Relaxed point defects in SnB2O5 (P21/c)

Each is one defect in a periodic cell, named by the atoms that it adds and removes. Nearby atoms may have rearranged, and its site needn't be the most stable one. Unless it was free, the lattice is the bulk crystal's, which may come from another functional.

One interstitial O atom (B32O81Sn16, charge -1, atomic moments summing to 0.9 μB), loosely relaxed in r2SCAN:
129
Lattice="8.7572 -6.9674 -0.0062 -8.7572 -6.9674 0.0062 0.0845 -6.9674 -8.895" pbc="T T T"
O -3.337 -11.151 -8.677
O 1.118 -18.177 -8.642
O 1.563 -15.176 -8.612
O 1.061 -11.149 -8.623
O 5.471 -11.148 -8.627
O -2.732 -15.455 -8.404
O 5.981 -15.464 -8.404
O 1.609 -8.555 -8.385
B -6.596 -12.14 -8.199
B 6.523 -12.052 -8.223
B -2.28 -12.044 -8.243
B 2.122 -12.026 -8.2
O -7.285 -13.281 -7.608
O -2.902 -13.197 -7.553
O 5.881 -13.208 -7.561
O 1.499 -13.141 -7.467
Sn -4.327 -9.654 -7.454
Sn 0.264 -16.638 -7.374
B -2.261 -14.507 -7.398
B 2.101 -14.47 -7.429
B 6.471 -14.526 -7.385
Sn 0.063 -9.659 -7.385
Sn 4.489 -9.641 -7.383
B 2.096 -7.605 -7.401
O 2.412 -16.667 -7.323
O -5.228 -14.581 -7.327
O -0.845 -14.446 -7.315
O 3.531 -14.426 -7.32
O -0.855 -7.554 -7.31
O 7.479 -11.554 -7.215
O -1.336 -11.491 -7.231
O 3.081 -11.485 -7.201
O -5.616 -11.775 -7.101
O -2.944 -15.023 -6.156
O 1.416 -14.999 -6.136
O -3.43 -10.963 -6.063
O -2.961 -8.031 -6.13
O 1.424 -8.042 -6.138
Sn -4.375 -13.166 -5.99
Sn 0.015 -13.119 -5.962
Sn 4.405 -13.12 -5.971
O -7.79 -11.191 -5.975
B -2.011 -11.008 -5.978
O 0.965 -10.989 -6.025
B 2.397 -11.016 -5.953
O 5.378 -11 -6.044
B 6.817 -11.035 -5.982
Sn 0.048 -6.182 -5.95
B -6.349 -11.137 -5.857
O -1.32 -16.685 -5.831
O -1.376 -9.711 -5.784
O 3.013 -9.714 -5.786
O -5.779 -9.841 -5.428
B -1.982 -15.548 -5.15
B 2.337 -15.544 -5.068
B -2.014 -8.557 -5.116
B 2.368 -8.572 -5.126
O -1.532 -11.973 -4.978
O 2.876 -11.969 -4.95
O -5.857 -12.078 -4.883
O 7.269 -11.97 -4.949
O -0.964 -14.626 -4.722
O 3.397 -14.623 -4.711
O -0.96 -7.659 -4.705
O 3.413 -7.668 -4.709
O -3.348 -13.257 -4.196
O 1.019 -13.219 -4.179
O -3.35 -6.267 -4.186
O 1.049 -6.31 -4.124
O 1.548 -8.951 -3.989
O 5.964 -8.956 -3.992
O -2.8 -8.927 -3.93
O -7.227 -8.848 -3.86
B -2.31 -12.34 -3.794
B 2.079 -12.337 -3.781
B -2.293 -5.373 -3.784
B 2.089 -5.371 -3.739
O -2.946 -11.192 -3.116
O 1.454 -11.189 -3.087
O 5.829 -11.189 -3.094
O 1.425 -4.19 -3.146
B 2.048 -9.865 -2.983
B 6.438 -9.87 -2.96
Sn 4.461 -7.791 -2.957
Sn 0.021 -14.712 -2.928
B -6.724 -9.855 -2.914
B -2.317 -9.886 -2.932
O -0.892 -9.923 -2.865
O 3.477 -9.896 -2.948
O 7.86 -9.888 -2.872
Sn -4.335 -7.802 -2.935
Sn 0.07 -7.777 -2.922
O -1.354 -12.865 -2.774
O 3.033 -12.863 -2.759
O -5.287 -9.867 -2.835
O -1.35 -5.898 -2.762
O 3.056 -5.793 -2.708
O -2.965 -9.412 -1.672
O 1.36 -9.337 -1.748
O 5.748 -9.342 -1.73
O 1.37 -2.462 -1.658
O 0.928 -13.374 -1.587
Sn 4.322 -11.265 -1.577
O -3.451 -6.449 -1.6
O 5.311 -6.404 -1.593
O 0.932 -6.336 -1.588
B -2.024 -13.341 -1.514
Sn -4.394 -11.264 -1.51
Sn -0.006 -11.261 -1.507
O 2.963 -7.661 -1.48
B -6.4 -6.405 -1.502
B -2.024 -6.402 -1.521
B 2.365 -6.333 -1.508
Sn -0.021 -4.303 -1.525
O -5.82 -7.727 -1.352
O -1.391 -7.713 -1.359
O 7.342 -7.691 -1.347
B 2.324 -8.773 -0.763
B -6.437 -8.894 -0.663
B -2.008 -8.871 -0.658
B 6.694 -8.851 -0.689
O -1.534 -12.403 -0.515
O -5.885 -5.485 -0.493
O -1.56 -5.453 -0.51
O 2.848 -5.46 -0.452
O 3.393 -9.704 -0.443
O -5.364 -9.772 -0.27
O -1.024 -2.796 -0.287
O -0.943 -9.758 -0.237

One interstitial B atom (B33O80Sn16, charge +3), loosely relaxed in r2SCAN:
129
Lattice="8.7572 -6.9674 -0.0062 -8.7572 -6.9674 0.0062 0.0845 -6.9674 -8.895" pbc="T T T"
B 2.681 -18.122 -8.734
O 5.448 -11.17 -8.653
O 1.209 -18.131 -8.645
O -3.323 -11.102 -8.61
O 1.096 -11.14 -8.63
O 5.977 -15.421 -8.452
O -2.747 -15.503 -8.374
O 1.531 -15.396 -8.411
O 1.568 -8.422 -8.363
B -2.281 -12.047 -8.222
B 2.137 -12.047 -8.212
B 6.532 -12.028 -8.229
O -2.945 -13.211 -7.599
O 1.503 -13.184 -7.501
O 5.931 -13.191 -7.493
Sn -0.059 -16.368 -7.371
B -2.326 -14.499 -7.405
B 2.091 -14.502 -7.381
B 6.477 -14.529 -7.405
B -7.321 -11.865 -7.394
Sn 0.089 -9.686 -7.377
Sn 4.478 -9.705 -7.39
O -1.288 -18.394 -7.26
O 3.526 -14.511 -7.332
O -5.341 -14.362 -7.272
O -0.887 -14.436 -7.319
O -7.561 -13.199 -7.3
O -5.792 -11.594 -7.279
Sn -4.15 -9.521 -7.283
O -0.879 -7.643 -7.269
B 2.021 -7.546 -7.309
O -1.319 -11.583 -7.185
O 3.095 -11.524 -7.2
O 1.035 -17.98 -6.273
O 1.41 -15.037 -6.154
O -2.971 -14.996 -6.14
O -2.983 -8.091 -6.144
O 1.388 -8.123 -6.073
Sn 4.409 -13.093 -5.971
O -3.454 -11.078 -6.033
O 0.974 -11.013 -6.018
B 2.409 -11.034 -5.951
O 5.39 -11.02 -6.031
B 6.825 -11.039 -6.003
Sn -4.33 -13.198 -5.918
Sn 0.014 -13.065 -5.944
B -2.013 -11.086 -5.944
B -6.272 -10.971 -5.891
O -1.351 -16.673 -5.751
O -1.425 -9.771 -5.807
O -5.7 -9.708 -5.802
O 3.034 -9.727 -5.787
Sn -0.109 -6.472 -5.754
B -2.006 -15.495 -5.105
B 2.372 -15.511 -5.126
B -2.065 -8.671 -5.087
B 2.39 -8.603 -5.08
O -5.904 -11.971 -4.954
O 2.889 -11.981 -4.959
O 7.33 -12.03 -5.016
O -1.524 -11.982 -4.917
O 3.424 -14.623 -4.756
O -0.95 -14.6 -4.73
O 3.423 -7.679 -4.687
O -1.017 -7.806 -4.58
O 1.033 -13.254 -4.181
O -3.292 -6.302 -4.208
O -3.348 -13.259 -4.139
O 1.04 -6.321 -4.109
O -7.176 -8.953 -3.972
O -2.895 -9.025 -3.968
O 1.62 -8.966 -3.89
O 5.978 -8.891 -3.939
B 2.106 -12.375 -3.795
B -2.229 -5.41 -3.822
B -2.308 -12.356 -3.744
B 2.078 -5.39 -3.738
O 5.92 -11.172 -3.24
O 1.491 -11.219 -3.086
O 1.47 -4.217 -3.058
O -2.939 -11.223 -3.031
B 6.509 -9.846 -2.995
Sn 0.085 -14.749 -2.927
B -2.361 -9.894 -2.925
O -0.918 -9.906 -2.875
B 2.102 -9.921 -2.905
O 7.92 -9.87 -2.89
B -6.695 -9.843 -2.916
Sn -4.35 -7.791 -2.938
Sn 4.437 -7.795 -2.91
O 3.045 -12.957 -2.835
O -5.271 -9.861 -2.839
O 3.529 -9.917 -2.777
Sn 0.09 -7.871 -2.816
O -1.3 -5.899 -2.769
O -1.329 -12.873 -2.738
O 3.042 -5.916 -2.732
Sn 4.627 -11.322 -1.674
O -3.011 -9.357 -1.691
O 1.368 -9.43 -1.658
O 5.806 -9.439 -1.711
O -7.366 -9.285 -1.689
Sn -0.076 -11.343 -1.612
O 5.319 -6.462 -1.563
O -3.418 -6.393 -1.636
B -2.018 -13.393 -1.486
O 0.971 -13.288 -1.538
Sn -4.426 -11.268 -1.503
B -1.989 -6.386 -1.528
O 0.946 -6.446 -1.535
B 2.37 -6.41 -1.472
B -6.354 -6.32 -1.534
Sn -0.008 -4.299 -1.513
O 7.373 -7.73 -1.36
O 2.976 -7.755 -1.29
O -1.408 -7.7 -1.321
O -5.761 -7.607 -1.236
B -2.058 -8.871 -0.685
B 6.739 -8.878 -0.69
B 2.234 -8.82 -0.654
O -5.74 -5.187 -0.709
B -6.433 -8.772 -0.626
O -1.517 -12.444 -0.483
O 2.852 -5.465 -0.479
O -1.569 -5.412 -0.525
O -0.969 -9.772 -0.309
O -1.003 -2.819 -0.252
O -5.408 -9.719 -0.235
O 3.198 -9.866 -0.088

One interstitial Sn atom (B32O80Sn17, charge +4), loosely relaxed in r2SCAN:
129
Lattice="8.7572 -6.9674 -0.0062 -8.7572 -6.9674 0.0062 0.0845 -6.9674 -8.895" pbc="T T T"
O 5.416 -11.197 -8.687
O 1.143 -11.133 -8.688
O 1.104 -18.073 -8.609
O -3.286 -11.179 -8.613
O -2.778 -15.502 -8.402
O 5.985 -15.457 -8.416
O 1.56 -15.395 -8.403
O 1.592 -8.486 -8.406
B 6.528 -12.018 -8.292
B -2.219 -12.11 -8.2
B -6.633 -12.04 -8.218
B 2.097 -12.036 -8.173
O -7.26 -13.194 -7.55
O 5.807 -13.249 -7.65
O -2.888 -13.248 -7.549
O 1.405 -13.163 -7.527
Sn 0.058 -16.626 -7.37
B -2.291 -14.568 -7.394
B 1.968 -14.47 -7.357
Sn 0.13 -9.65 -7.362
Sn 4.442 -9.626 -7.38
B 2.086 -7.55 -7.408
O -0.866 -14.556 -7.305
O -5.243 -14.516 -7.324
Sn -4.272 -9.932 -7.267
B -2.228 -7.587 -7.31
O -0.85 -7.52 -7.297
O 3.45 -14.363 -7.242
O -1.281 -11.608 -7.164
O 7.416 -11.594 -7.231
O -5.673 -11.538 -7.188
O 3.056 -11.517 -7.185
O -2.98 -15.069 -6.143
O 1.402 -14.994 -6.138
O -2.965 -8.036 -6.134
O 1.39 -8.048 -6.147
Sn -4.358 -13.167 -5.982
O 5.328 -11.082 -6.044
B 6.768 -11.097 -5.974
O -7.801 -11.022 -6.021
O 0.961 -10.985 -6.022
Sn -0.028 -13.146 -5.939
O -3.381 -11.14 -5.941
B -1.937 -11.091 -5.917
B -6.385 -11.035 -5.927
B 2.376 -11.005 -5.941
Sn 0.062 -6.172 -5.947
O -1.391 -16.746 -5.829
Sn 4.375 -13.029 -5.774
O -5.76 -9.703 -5.811
O -1.407 -9.741 -5.846
O 3.002 -9.701 -5.785
B -1.987 -15.588 -5.154
B 2.368 -15.506 -5.134
B -2.006 -8.596 -5.113
B 2.327 -8.563 -5.133
O 7.264 -12.029 -4.967
O -5.87 -11.958 -4.943
O -1.465 -11.984 -4.882
O 2.864 -11.924 -4.912
O 3.364 -7.625 -4.758
O -0.96 -14.676 -4.73
O 3.418 -14.604 -4.717
O -0.954 -7.695 -4.72
O -3.34 -13.294 -4.184
O 1.038 -13.233 -4.175
O 1.06 -6.267 -4.159
O -3.295 -6.329 -4.11
O -2.807 -8.985 -3.968
O 5.982 -9.022 -3.993
O -7.205 -8.916 -3.99
O 1.595 -8.91 -3.907
B -2.293 -12.392 -3.753
B 2.068 -12.319 -3.755
B -2.238 -5.413 -3.753
B 2.093 -5.326 -3.78
O 1.461 -11.169 -3.081
O 5.864 -11.227 -3.104
Sn 4.484 -7.927 -3.149
O 1.454 -4.182 -3.103
O -2.915 -11.237 -3.047
B -2.297 -9.893 -2.957
B -6.736 -9.823 -2.968
Sn 0.099 -14.744 -2.948
O -0.879 -9.909 -2.861
B 2.074 -9.87 -2.916
B 6.483 -9.921 -2.948
O -5.292 -9.795 -2.927
Sn -4.323 -7.796 -2.903
Sn 0.035 -7.77 -2.944
O -0.866 -2.957 -2.864
O -1.349 -12.957 -2.768
O 3.058 -12.841 -2.756
O 3.519 -9.892 -2.815
O -1.302 -5.92 -2.738
O 3.067 -5.786 -2.728
O -3.006 -9.365 -1.715
O 5.811 -9.403 -1.701
O -7.399 -9.315 -1.72
O 0.937 -13.325 -1.585
Sn 4.432 -11.375 -1.566
Sn -4.414 -11.04 -1.585
O 1.41 -9.402 -1.649
O 5.355 -6.599 -1.628
O -3.426 -6.424 -1.558
O 0.938 -6.364 -1.593
B 2.326 -6.311 -1.588
B -1.909 -13.429 -1.523
Sn 0.013 -11.261 -1.508
B -6.394 -6.352 -1.499
B -1.991 -6.413 -1.48
Sn -0.018 -4.312 -1.53
O 2.938 -7.675 -1.421
O 7.445 -7.753 -1.312
O -5.795 -7.666 -1.322
O -1.392 -7.729 -1.333
B -2.045 -8.877 -0.669
B 6.79 -8.913 -0.71
B -6.463 -8.816 -0.686
B 2.247 -8.877 -0.621
O -1.54 -12.437 -0.538
O -1.516 -5.468 -0.483
O -5.905 -5.382 -0.505
O 2.929 -5.562 -0.414
O -5.414 -9.753 -0.287
O -1.025 -9.809 -0.266
O 3.501 -9.485 -0.161
O -1.009 -2.851 -0.212
Sn 4.348 -7.179 -0.028

One interstitial Sn atom (B32O80Sn17, charge +2), loosely relaxed in r2SCAN:
129
Lattice="8.7572 -6.9674 -0.0062 -8.7572 -6.9674 0.0062 0.0845 -6.9674 -8.895" pbc="T T T"
O 1.015 -18.351 -8.674
O 5.37 -11.207 -8.657
O -3.275 -11.108 -8.608
O 1.076 -11.134 -8.638
Sn 0.097 -20.52 -8.521
O -2.731 -15.502 -8.354
O 1.629 -15.476 -8.372
O 5.868 -15.453 -8.444
O 1.559 -8.457 -8.427
B -6.43 -12.002 -8.288
B -2.261 -12.052 -8.217
B 2.127 -12.049 -8.216
B 6.445 -11.971 -8.162
O -6.841 -13.267 -7.683
O -2.914 -13.203 -7.587
O 1.48 -13.195 -7.565
B 6.406 -14.636 -7.387
B -2.289 -14.506 -7.381
B 2.11 -14.494 -7.384
O 6.007 -13.212 -7.447
Sn 4.447 -9.695 -7.389
O -0.907 -7.936 -7.403
B 2.262 -7.668 -7.35
Sn 0.023 -16.507 -7.328
O -5.098 -14.702 -7.287
O -0.848 -14.479 -7.311
O 3.539 -14.459 -7.319
Sn 0.032 -9.838 -7.35
Sn -4.304 -9.664 -7.349
O -1.449 -18.228 -7.246
O -1.31 -11.555 -7.164
O 3.062 -11.521 -7.188
O -5.647 -11.405 -7.246
O 1.49 -8.043 -6.163
O 0.99 -17.834 -6.095
O 1.445 -14.96 -6.125
O -2.931 -14.915 -6.102
O -2.976 -8.118 -6.142
Sn 4.407 -13.123 -5.953
O -3.424 -11.077 -5.992
O 0.962 -11.074 -5.983
B -6.359 -10.967 -5.977
O 5.298 -10.965 -5.999
Sn -4.303 -13.158 -5.912
Sn 0.045 -13.129 -5.946
B -2.005 -11.071 -5.886
B 2.401 -11.051 -5.917
B 6.727 -10.926 -5.94
O -5.704 -9.685 -5.763
O -1.392 -16.606 -5.722
O -1.392 -9.77 -5.712
O 2.992 -9.752 -5.736
Sn -0.012 -6.042 -5.748
B -2.022 -15.459 -5.097
B 2.404 -15.503 -5.127
B -2.017 -8.596 -5.092
B 2.373 -8.569 -5.117
O -5.924 -11.984 -4.999
O -1.497 -12.006 -4.903
O 2.873 -12.014 -4.937
O 7.222 -11.845 -4.912
O -0.962 -14.571 -4.702
O 3.443 -14.603 -4.716
O -0.99 -7.664 -4.691
O 3.421 -7.647 -4.705
O -3.324 -6.235 -4.177
O -3.349 -13.227 -4.104
O 1.012 -13.241 -4.121
O 1.065 -6.286 -4.073
O -7.163 -8.92 -3.968
O -2.852 -8.927 -3.936
O 1.567 -8.913 -3.939
O 5.94 -8.863 -3.94
B 2.092 -12.369 -3.765
B -2.307 -5.305 -3.764
B 2.105 -5.347 -3.76
B -2.285 -12.341 -3.732
O 1.49 -11.18 -3.086
O 5.838 -11.122 -3.076
O 1.454 -4.19 -3.101
Sn 0.086 -14.803 -2.995
O -2.906 -11.181 -3.046
B -6.691 -9.845 -2.952
B 2.092 -9.841 -2.961
B 6.447 -9.796 -2.962
O -5.269 -9.863 -2.866
B -2.357 -9.841 -2.926
O -0.914 -9.816 -2.917
O 3.507 -9.848 -2.875
O 7.876 -9.811 -2.883
Sn 4.412 -7.756 -2.915
Sn -4.304 -7.749 -2.93
Sn 0.048 -7.737 -2.917
O 3.015 -12.93 -2.785
O -1.329 -12.869 -2.703
O -1.333 -5.828 -2.748
O 3.064 -5.837 -2.736
O -3.006 -9.362 -1.668
O 1.389 -9.364 -1.689
O -7.381 -9.317 -1.715
O 5.776 -9.291 -1.717
Sn 0.022 -11.024 -1.599
O -3.446 -6.36 -1.602
O 5.321 -6.42 -1.551
O 0.967 -13.43 -1.491
B -2.047 -13.336 -1.513
Sn -4.447 -11.257 -1.546
Sn 4.435 -11.166 -1.523
B -6.293 -6.379 -1.506
B -2.027 -6.355 -1.503
O 0.924 -6.38 -1.549
B 2.349 -6.36 -1.485
Sn -0.037 -4.315 -1.545
O -1.433 -7.675 -1.361
O 2.948 -7.679 -1.357
O -5.729 -7.684 -1.279
O 7.424 -7.649 -1.191
B -6.422 -8.848 -0.69
B -2.055 -8.829 -0.67
B 2.344 -8.832 -0.657
B 6.668 -8.891 -0.644
O -5.795 -5.341 -0.599
O -1.538 -5.442 -0.482
O 2.84 -5.437 -0.484
O -1.522 -12.383 -0.439
O -5.437 -9.781 -0.265
O -0.949 -9.711 -0.305
O 3.384 -9.734 -0.282
O -1.051 -2.845 -0.294

One interstitial Sn atom (B32O80Sn17, charge +3, atomic moments summing to 0.9 μB), loosely relaxed in r2SCAN:
129
Lattice="8.7572 -6.9674 -0.0062 -8.7572 -6.9674 0.0062 0.0845 -6.9674 -8.895" pbc="T T T"
Sn 0.088 -20.876 -8.88
O 5.492 -11.114 -8.665
O 1.049 -18.141 -8.649
O -3.281 -11.103 -8.599
O 1.112 -11.145 -8.598
O 1.618 -15.47 -8.397
O 5.974 -15.457 -8.355
O -2.789 -15.437 -8.403
O 1.565 -8.404 -8.438
B -6.564 -11.96 -8.26
B 2.168 -12.067 -8.194
B -2.259 -12.035 -8.206
B 6.459 -12.018 -8.175
O -7.267 -13.187 -7.586
O 5.8 -13.174 -7.562
O -2.894 -13.183 -7.541
O 1.51 -13.216 -7.548
Sn 0.07 -16.55 -7.352
B -2.295 -14.503 -7.404
B 2.106 -14.535 -7.388
B 6.366 -14.481 -7.356
Sn -4.316 -9.653 -7.358
Sn 4.492 -9.63 -7.357
O -5.225 -14.48 -7.298
O -0.864 -14.494 -7.341
O 3.533 -14.529 -7.3
Sn 0.084 -9.881 -7.295
B 2.152 -7.56 -7.309
O 3.101 -11.559 -7.163
O -5.693 -11.526 -7.201
O -1.301 -11.538 -7.161
O 7.426 -11.515 -7.187
O -0.903 -7.427 -7.244
O -2.994 -15.007 -6.152
O 1.416 -15.026 -6.139
O -2.957 -7.985 -6.107
O 1.427 -7.996 -6.126
Sn 0.025 -13.126 -5.993
O -7.802 -11.032 -6.015
O -3.423 -11.015 -6.002
O 5.335 -10.993 -6.02
Sn -4.323 -13.118 -5.933
Sn 4.374 -13.121 -5.934
O 0.991 -11.105 -5.948
B 2.432 -11.055 -5.919
B -6.367 -11.046 -5.934
B -2.006 -11.027 -5.902
B 6.754 -11 -5.943
O -1.393 -16.66 -5.79
O -5.755 -9.736 -5.791
O -1.393 -9.693 -5.792
O 2.975 -9.709 -5.823
Sn 0.013 -6.048 -5.723
B -2.05 -15.509 -5.145
B 2.395 -15.543 -5.136
B 2.372 -8.555 -5.11
B -2.008 -8.528 -5.106
O -5.881 -11.992 -4.941
O 2.921 -11.957 -4.897
O -1.487 -11.942 -4.909
O 7.245 -11.9 -4.898
O -1 -14.579 -4.806
O 3.422 -14.63 -4.715
O 3.425 -7.654 -4.72
O -0.956 -7.624 -4.689
O 1.044 -13.251 -4.182
O -3.341 -13.219 -4.156
O -3.333 -6.246 -4.152
O 1.091 -6.298 -4.072
O -7.157 -8.975 -3.972
O -2.832 -8.925 -3.977
O 1.576 -8.931 -3.959
O 5.969 -8.88 -3.93
B -2.284 -12.327 -3.763
B 2.097 -12.347 -3.765
B 2.137 -5.365 -3.728
B -2.306 -5.332 -3.732
Sn 0.071 -14.827 -3.147
O 1.484 -11.18 -3.083
O 5.844 -11.138 -3.08
O 1.478 -4.217 -3.083
O -2.877 -11.172 -3.038
B -2.341 -9.823 -2.951
B 2.096 -9.848 -2.97
B -6.667 -9.877 -2.929
O -5.247 -9.884 -2.853
O 3.513 -9.859 -2.869
O -0.901 -9.767 -2.923
B 6.454 -9.826 -2.935
O 7.889 -9.839 -2.857
Sn -4.279 -7.758 -2.934
Sn 4.408 -7.757 -2.943
Sn 0.061 -7.745 -2.881
O -1.344 -12.906 -2.753
O 3.046 -12.885 -2.761
O 3.081 -5.87 -2.72
O -1.326 -5.846 -2.729
O -7.339 -9.365 -1.684
O -3.011 -9.317 -1.708
O 1.39 -9.338 -1.709
O 5.783 -9.347 -1.67
O 0.992 -13.448 -1.63
B -2.068 -13.325 -1.564
Sn 0.006 -10.986 -1.576
O 5.31 -6.402 -1.573
O -3.443 -6.347 -1.57
Sn -4.405 -11.242 -1.515
Sn 4.408 -11.225 -1.513
B -6.277 -6.396 -1.515
O 0.952 -6.38 -1.531
B 2.383 -6.372 -1.467
B -2.017 -6.34 -1.481
Sn 0.017 -4.319 -1.515
O -5.713 -7.703 -1.316
O -1.42 -7.659 -1.324
O 2.98 -7.693 -1.33
O 7.358 -7.691 -1.267
B -6.374 -8.858 -0.698
B -2.077 -8.807 -0.676
B 2.348 -8.841 -0.664
B 6.656 -8.915 -0.608
O -5.885 -5.425 -0.51
O -1.528 -5.407 -0.471
O 2.878 -5.438 -0.469
O -1.483 -12.466 -0.442
O 3.368 -9.775 -0.273
O -1.022 -9.729 -0.269
O -5.406 -9.76 -0.205
O -0.964 -2.744 -0.218

O in place of one B atom (B31O81Sn16, charge +1), loosely relaxed in r2SCAN:
128
Lattice="8.7572 -6.9674 -0.0062 -8.7572 -6.9674 0.0062 0.0845 -6.9674 -8.895" pbc="T T T"
O -3.218 -11.133 -8.672
O 1.087 -11.146 -8.635
O 5.48 -11.143 -8.639
O 1.635 -15.384 -8.455
O 1.151 -18.022 -8.416
O -2.756 -15.466 -8.422
O 5.971 -15.481 -8.41
O 1.596 -8.449 -8.398
B -2.21 -12.059 -8.243
B 6.539 -12.051 -8.248
B 2.133 -12.045 -8.214
B -6.518 -12.02 -8.147
O -2.858 -13.208 -7.584
O 5.901 -13.208 -7.577
O 1.502 -13.191 -7.488
Sn 0.067 -16.451 -7.442
B -2.278 -14.525 -7.421
O -0.84 -14.49 -7.35
B 2.128 -14.506 -7.4
B 6.459 -14.547 -7.415
O -7.206 -13.15 -7.435
Sn -4.274 -9.734 -7.377
Sn 0.102 -9.648 -7.4
Sn 4.469 -9.636 -7.39
B 2.107 -7.546 -7.374
O -5.224 -14.535 -7.322
O 3.539 -14.468 -7.309
O -5.348 -11.683 -7.346
O -0.857 -7.579 -7.349
O -1.251 -18.51 -7.218
O -1.262 -11.557 -7.2
O 3.089 -11.503 -7.211
O 1.43 -15.117 -6.184
O -2.946 -15.023 -6.178
Sn -4.345 -13.078 -6.073
O 5.379 -11.019 -6.061
O 1.407 -8.06 -6.135
O -2.953 -8.041 -6.144
Sn 0.015 -13.076 -5.972
Sn 4.436 -13.092 -6.002
B 6.812 -11.055 -5.996
O -3.361 -11.028 -6.025
B -1.949 -11.037 -5.952
O 0.984 -10.991 -6.034
B 2.412 -11.02 -5.955
Sn -0.037 -6.329 -5.941
O -1.344 -16.691 -5.834
O -6.69 -11.058 -5.801
O -1.362 -9.719 -5.818
O 3.023 -9.707 -5.779
O -5.521 -9.569 -5.613
O -7.957 -10.957 -5.547
B -2.002 -15.524 -5.156
B 2.357 -15.51 -5.099
B -2.026 -8.59 -5.13
B 2.375 -8.557 -5.115
O 2.897 -11.975 -4.965
O 7.268 -12.004 -4.98
O -1.474 -11.961 -4.935
O -0.952 -14.623 -4.768
O -5.907 -11.915 -4.822
O 3.397 -14.591 -4.706
O -0.97 -7.7 -4.69
O 3.394 -7.609 -4.743
O 1.054 -13.268 -4.221
O -3.375 -13.214 -4.244
O -3.34 -6.284 -4.184
O 1.008 -6.277 -4.16
O -2.819 -8.958 -3.963
O 5.957 -8.92 -3.99
O -7.199 -8.935 -3.941
O 1.589 -8.923 -3.929
B 2.093 -12.352 -3.803
B -2.304 -12.347 -3.792
B -2.291 -5.375 -3.784
B 1.998 -5.372 -3.676
O -2.925 -11.201 -3.087
O 1.448 -11.203 -3.127
O 5.838 -11.18 -3.131
B 2.069 -9.899 -2.952
B 6.433 -9.858 -2.973
Sn 4.44 -7.764 -2.98
O 1.415 -4.209 -3.018
Sn 0.016 -14.734 -2.947
B -2.321 -9.889 -2.948
O -0.888 -9.904 -2.855
O 3.492 -9.915 -2.881
O 7.861 -9.868 -2.893
B -6.716 -9.845 -2.9
Sn -4.311 -7.784 -2.904
Sn 0.051 -7.828 -2.901
O -1.371 -12.917 -2.794
O 3.028 -12.888 -2.788
O -5.291 -9.88 -2.835
O -1.338 -5.885 -2.764
O 3.019 -5.871 -2.751
O -3.014 -9.374 -1.709
O 1.397 -9.437 -1.676
O 5.748 -9.366 -1.729
O -7.396 -9.325 -1.678
O 0.904 -13.349 -1.597
O -3.442 -6.39 -1.579
O 0.932 -6.445 -1.581
O 5.299 -6.402 -1.607
B -2.024 -13.357 -1.531
Sn -4.402 -11.268 -1.506
Sn 0.046 -11.255 -1.46
Sn 4.379 -11.259 -1.534
B -6.419 -6.368 -1.53
B -2.01 -6.381 -1.524
B 2.356 -6.411 -1.498
Sn -0.052 -4.273 -1.506
O -1.427 -7.71 -1.373
O 2.975 -7.725 -1.409
O -5.794 -7.671 -1.324
O 7.334 -7.703 -1.341
B -2.066 -8.86 -0.704
B 2.36 -8.856 -0.687
B 6.688 -8.859 -0.691
B -6.436 -8.825 -0.661
O -5.994 -5.373 -0.57
O -1.517 -12.4 -0.534
O -1.493 -5.474 -0.504
O 2.841 -5.483 -0.48
O -5.397 -9.752 -0.265
O -0.998 -9.76 -0.299
O 3.395 -9.754 -0.263
O -1.014 -2.802 -0.28
